Relaxed surfaces of BaSrLiOsO6 (F-43m)

Miller indices refer to the conventional cell with roughly a = 8.0 Å. A slab's termination, or an adsorbate's site, needn't be the most stable one. Unless it was free, the lattice is the bulk crystal's, which may come from another functional.

A (111) slab (3 Ba, 3 Li, 18 O, 3 Os and 3 Sr atoms, net moment 2.9 μB), relaxed in r2SCAN with the first 10 atoms held:
30
Lattice="5.6365 0 0 -2.8182 4.8812 0 0 0 28.4558" pbc="T T F"
Li 0 0 12.502
Sr 2.818 1.627 13.653
O 0 1.717 13.716
O -1.331 4.022 13.716
O 1.331 4.022 13.716
Os 0 3.254 14.803
O -1.331 2.485 15.89
O 1.331 2.485 15.89
O 0 4.791 15.89
Ba 0 0 15.954
Li 0 3.254 8.373
O 2.818 0.065 9.037
O 1.465 2.408 9.037
O 4.171 2.408 9.037
Sr 0 0 9.358
Os 2.818 1.627 10.099
O 1.482 0.855 11.225
O 4.155 0.855 11.225
O 2.818 3.17 11.226
Ba 0 3.254 11.407
Li 2.818 1.626 17.102
O 1.331 0.766 18.32
O 4.306 0.766 18.32
Sr 0 3.254 18.257
O 2.818 3.344 18.322
Os 0 0 19.451
O 0 1.542 20.434
O -1.485 4.113 20.438
O 1.485 4.113 20.438
Ba 2.818 1.627 20.511

A (111) slab (6 Ba, 6 Li, 36 O, 6 Os and 6 Sr atoms, net moment 6 μB), relaxed in r2SCAN with the first 22 atoms held:
60
Lattice="5.6364 0 0 0.0002 9.7626 0 0 0 29.6063" pbc="T T F"
Li 0 0 12.502
Li 2.818 4.881 12.502
Sr 2.818 1.627 13.653
O 0 1.717 13.716
O 1.331 4.023 13.716
O 4.305 4.023 13.716
Sr 0 6.509 13.653
O 2.818 6.599 13.716
O 1.487 8.904 13.716
O 4.149 8.904 13.716
Os 0 3.254 14.803
Os 2.818 8.136 14.803
O 1.331 2.486 15.89
O 4.305 2.486 15.89
O 0 4.791 15.89
O 1.487 7.367 15.89
O 4.149 7.367 15.89
O 2.818 9.673 15.89
Ba 0 0 15.954
Ba 2.818 4.882 15.954
Li 2.818 1.627 17.104
Li 0 6.509 17.104
Li 0.038 3.283 8.378
O 4.331 2.213 9.044
O 1.662 2.7 9.014
O 2.568 0.175 9.063
O 5.4 4.955 9.075
O 1.382 7.094 9.14
O 4.337 7.4 9.17
Sr 2.826 4.964 9.342
Sr 5.633 9.72 9.346
Os 2.845 1.645 10.065
Os 5.615 6.519 10.133
O 4.099 0.79 11.223
O 1.43 0.973 11.201
O 2.928 3.149 11.213
O 1.297 5.66 11.263
O 4.304 5.795 11.306
O 0.071 8.056 11.279
Ba 0.023 3.254 11.403
Ba 2.801 8.152 11.362
Sr 0 3.253 18.159
Sr 2.818 8.091 18.235
O 1.31 0.817 18.339
O 4.328 0.822 18.341
O 2.813 3.341 18.346
O 5.632 8.215 18.277
O 1.477 5.64 18.368
O 4.162 5.634 18.367
Os 0 9.727 19.433
Os 2.818 4.851 19.47
O 1.359 8.945 20.377
O 4.277 8.95 20.38
Ba 2.818 1.539 20.469
O 1.454 4.025 20.507
O 4.181 4.019 20.504
O 2.821 6.32 20.533
Ba 0 6.512 20.478
O 0.003 1.476 20.586
Li 0.001 3.188 21.16

A (110) slab (4 Ba, 4 Li, 24 O, 4 Os and 4 Sr atoms, net moment 4 μB), relaxed in r2SCAN:
40
Lattice="5.6364 0 0 0 7.9712 0 0 0 26.9169" pbc="T T F"
O 1.387 0.048 8.007
O 4.194 0.117 8.056
Os 5.629 0.022 9.107
O 5.598 6.095 9.142
O 0.048 1.916 9.247
Ba 2.807 6.061 9.281
Sr 2.801 1.756 9.536
Li 5.606 3.919 9.55
O 4.036 3.932 10.541
O 1.296 7.919 10.578
O 4.347 7.953 10.606
O 1.436 4.023 10.683
O 2.796 2.095 12.045
Os 2.807 3.998 12.014
O 2.844 5.885 12
Sr 0.007 6.076 12.018
Ba 5.625 1.95 12.061
Li 2.815 7.948 12.142
O 4.211 4.015 13.259
O 1.506 3.989 13.363
O 1.312 0.004 13.554
O 4.243 0.03 13.658
Li 0.002 3.962 14.775
Os 0.01 0.012 14.903
O 5.609 1.9 14.917
Sr 2.81 2.09 14.898
Ba 2.828 5.936 14.856
O 0.021 6.081 14.872
O 1.382 0.038 16.234
O 1.522 3.933 16.339
O 4.107 3.968 16.311
O 4.418 7.917 16.376
Sr 0.016 5.741 17.381
Li 2.848 7.905 17.367
Ba 0.01 2.075 17.636
O 2.769 5.902 17.67
O 2.855 2.11 17.775
Os 2.824 4.007 17.81
O 1.43 4.033 18.91
O 4.26 4.103 18.86

A (331) slab (6 Ba, 6 Li, 36 O, 6 Os and 6 Sr atoms, net moment 6 μB), relaxed in r2SCAN with the first 21 atoms held:
60
Lattice="5.6364 0 0 -2.8183 12.2844 0 0 0 27.5348" pbc="T T F"
Li 2.818 1.94 11.939
O 1.487 6.124 12.32
O 4.149 6.124 12.32
Sr 0 0 12.396
O 0 12.177 12.421
Os 0 10.345 12.853
Ba 2.818 8.405 13.31
O 0 8.512 13.285
O 1.331 2.281 13.386
O 4.305 2.281 13.386
Li 0 6.465 13.767
O -1.332 10.65 14.149
O 1.331 10.65 14.149
O 0 4.418 14.25
Sr 2.818 4.526 14.225
Os 0 2.586 14.682
Ba 2.818 0.646 15.139
O 0 0.754 15.114
O -1.488 6.807 15.215
O 1.487 6.807 15.215
Li 2.818 10.991 15.596
O 1.393 1.012 7.978
O 4.243 1.001 7.978
O -0.011 3.038 8.832
Sr 2.821 3.086 9.019
Os -0.001 1.222 9.066
O 2.82 11.68 9.566
Ba 0 11.696 9.708
O 1.465 5.578 9.772
O 4.175 5.587 9.774
Li 2.818 9.734 10.442
O 1.306 1.504 10.503
O 4.329 1.498 10.505
O 2.814 7.726 10.587
Os 2.818 5.865 10.938
Sr 0.001 7.573 10.863
O 2.82 3.985 11.374
Ba 0 3.833 11.468
O -1.311 10.021 11.487
O 1.31 10.022 11.486
O 1.307 2.91 16.047
O 4.327 2.911 16.046
Sr 0 9.22 15.991
O 2.819 8.948 16.107
Os 2.817 7.106 16.534
Ba -0.001 5.269 16.853
O 2.817 5.259 16.945
O -1.297 11.336 17.038
O 1.297 11.332 17.038
Li 2.818 3.129 17.108
Sr -0.003 1.03 17.646
O -1.46 7.455 17.819
O 1.457 7.457 17.818
O 2.824 1.277 17.904
Os 0 11.751 18.469
Li -0.001 8.049 18.74
Ba 2.818 9.775 18.71
O -0.002 9.874 18.877
O -1.424 12.034 19.495
O 1.424 12.028 19.498

A (211) slab (7 Ba, 7 Li, 42 O, 7 Os and 7 Sr atoms, net moment 7 μB), relaxed in r2SCAN with the first 30 atoms held:
70
Lattice="5.6364 0 0 0.0004 13.8063 0 0 0 27.9583" pbc="T T F"
O 1.487 5.689 11.923
O 4.15 5.689 11.923
O 1.332 12.719 12.013
O 4.306 12.719 12.013
O 2.819 3.515 12.691
Os 0 0 12.781
Ba 0 3.451 12.781
Li 0 6.903 12.781
Sr 0.001 10.355 12.781
O 2.819 10.291 12.871
O 1.331 1.087 13.55
O 4.305 1.087 13.55
O 1.488 8.117 13.64
O 4.15 8.117 13.64
O 0.001 12.719 14.318
Li 2.819 2.301 14.408
Sr 2.819 5.752 14.408
Os 2.819 9.204 14.408
Ba 2.819 12.656 14.408
O 0 5.689 14.498
O 1.488 10.291 15.177
O 4.15 10.291 15.177
O 1.332 3.515 15.267
O 4.306 3.515 15.267
O 2.819 8.117 15.945
Sr 0 1.15 16.036
Os 0 4.602 16.036
Ba 0.001 8.053 16.036
Li 0.001 11.505 16.036
O 2.819 1.087 16.126
O 5.586 10.44 8.045
Li 2.875 7.109 8.379
Sr 2.815 10.617 8.391
O 4.467 7.983 8.681
O 1.509 8.293 8.662
Os 0.037 9.199 9.432
O 2.801 12.818 9.375
O 2.787 5.736 9.613
Ba 5.623 12.625 9.615
Sr 5.631 5.835 9.862
Li 5.63 2.507 9.988
O 1.458 3.512 10.345
O 4.172 3.533 10.332
O 4.275 10.215 10.299
O 1.284 10.334 10.347
O 0.071 8.088 10.983
O 5.631 1.07 11.122
Os 2.812 4.571 11.123
Sr 2.81 0.958 11.18
Ba 2.837 8.082 11.228
Li 2.801 11.59 11.179
O 1.37 5.672 16.73
O 4.266 5.672 16.741
O 4.205 12.772 16.823
O 1.544 12.643 16.985
O 0.008 3.527 17.509
Li 2.916 7.033 17.527
Ba 2.822 3.416 17.642
Sr 2.799 10.395 17.622
Os 2.907 0.009 17.697
O 5.133 10.557 18.225
O 4.232 1.112 18.336
O 1.561 1.06 18.378
O 4.373 8.245 18.422
O 1.341 8.175 18.465
O 3.011 12.734 19.171
Os 0.092 9.147 19.301
Ba 0.145 12.826 19.352
O 1.371 10.384 19.745
O 5.221 8.784 20.882
